Relaxed structures: Zn0.0625Cd0.9375Se/Hg0.1875Cd0.125Mg0.6875Se on Zn0.375Cd0.625Se(001)

Each layer is strained to the substrate's lattice, and an alloy is one quasirandom cell.

Bulk Hg0.1875Cd0.125Mg0.6875Se, strained in its (001) plane (2 Cd, 3 Hg, 11 Mg and 16 Se atoms), relaxed in r2SCAN+rVV10:
32
Lattice="8.4004 0 0 0 8.4004 0 0 0 12.1426" pbc="T T T"
Hg 4.205 8.397 0.743
Hg 8.398 8.398 0.744
Mg 4.212 4.219 0.805
Mg 8.387 4.219 0.804
Se 2.099 4.188 2.261
Se 6.3 4.197 2.284
Se 2.102 8.393 2.387
Se 6.301 8.389 2.399
Mg 2.099 2.128 3.805
Mg 6.302 2.125 3.805
Mg 2.094 6.251 3.791
Mg 6.302 6.258 3.807
Se -0.001 2.164 5.281
Se 4.202 2.177 5.273
Se 4.198 6.216 5.252
Se 8.399 6.238 5.265
Mg 4.215 4.211 6.835
Mg 8.381 4.214 6.826
Hg 4.214 8.389 6.798
Cd 8.395 8.396 6.79
Se 6.3 4.208 8.327
Se 2.096 4.267 8.273
Se 2.085 8.355 8.402
Se 6.323 8.387 8.436
Mg 6.299 2.127 9.828
Cd 2.1 2.147 9.86
Mg 2.101 6.268 9.878
Mg 6.3 6.269 9.876
Se 0 6.219 11.345
Se 4.201 6.219 11.344
Se 4.259 2.187 11.379
Se 8.34 2.187 11.38

A superlattice of the two layers (24 Cd, 5 Hg, 17 Mg, 48 Se and 2 Zn atoms), relaxed in r2SCAN:
96
Lattice="8.4004 0 0 0 8.4004 0 0 0 37.1073" pbc="T T T"
Zn 0.001 0 0.737
Cd 4.198 0.001 0.728
Cd 0.002 4.195 0.734
Cd 4.197 4.194 0.741
Se 1.991 0 2.205
Se 6.408 -0.001 2.201
Se 2.101 4.197 2.325
Se 6.299 4.197 2.32
Cd 2.084 2.063 3.866
Cd 6.316 2.063 3.862
Cd 2.084 6.334 3.863
Cd 6.315 6.334 3.86
Se 4.201 2.091 5.452
Se 8.399 2.097 5.478
Se 4.201 6.306 5.451
Se 8.399 6.3 5.476
Cd -0.001 4.199 7.071
Cd 4.2 4.199 7.066
Cd -0.001 8.398 7.066
Cd 4.2 8.398 7.059
Se 2.092 4.199 8.682
Se 6.308 4.199 8.682
Se 2.099 8.399 8.652
Se 6.301 8.399 8.653
Cd 2.069 2.081 10.269
Cd 6.331 2.081 10.269
Cd 2.069 6.317 10.269
Cd 6.331 6.317 10.269
Se 4.2 2.094 11.817
Se 4.2 6.306 11.816
Se 0 1.982 11.924
Se 0 6.418 11.924
Zn 0 0 13.402
Cd 4.2 -0.001 13.418
Cd -0.001 4.2 13.376
Cd 4.201 4.2 13.391
Se 1.984 8.399 14.876
Se 6.416 8.399 14.878
Se 2.097 4.201 14.966
Se 6.303 4.201 14.968
Cd 2.076 2.071 16.519
Cd 6.324 2.071 16.522
Cd 2.076 6.328 16.523
Cd 6.324 6.329 16.525
Se 4.199 2.143 18.093
Se 0.002 2.157 18.145
Se 0.001 6.246 18.15
Se 4.199 6.261 18.098
Mg 4.198 4.2 19.637
Hg 0.004 0.004 19.701
Hg 4.198 0.004 19.677
Mg 0.003 4.199 19.686
Se 2.112 4.197 21.147
Se 6.288 4.195 21.137
Se 2.109 0.002 21.334
Se 6.293 0.005 21.324
Mg 2.1 2.153 22.708
Mg 6.301 2.154 22.701
Mg 2.099 6.246 22.7
Mg 6.301 6.247 22.682
Se 4.204 2.191 24.172
Se 8.397 2.174 24.179
Se 4.209 6.206 24.152
Se 8.391 6.228 24.16
Mg 4.214 4.207 25.747
Mg 8.386 4.209 25.734
Hg 4.215 8.392 25.689
Cd 8.387 8.395 25.685
Se 6.302 4.2 27.229
Se 2.099 4.276 27.176
Se 2.085 8.359 27.302
Se 6.319 8.394 27.347
Mg 6.292 2.131 28.749
Cd 2.105 2.155 28.764
Mg 2.107 6.274 28.779
Mg 6.295 6.261 28.766
Se 8.399 6.201 30.229
Se 4.256 2.203 30.299
Se 8.341 2.195 30.277
Se 4.203 6.192 30.252
Mg 8.395 4.214 31.846
Hg 4.209 8.386 31.77
Hg 8.393 8.386 31.755
Mg 4.206 4.214 31.893
Se 2.076 4.2 33.345
Se 6.326 4.206 33.361
Se 2.094 8.394 33.393
Se 6.308 8.389 33.415
Mg 2.069 2.103 34.834
Mg 6.331 2.104 34.842
Mg 2.068 6.291 34.842
Mg 6.331 6.289 34.86
Se 4.198 2.107 36.241
Se 4.195 6.288 36.251
Se 0.002 1.991 36.364
Se 0.005 6.404 36.374
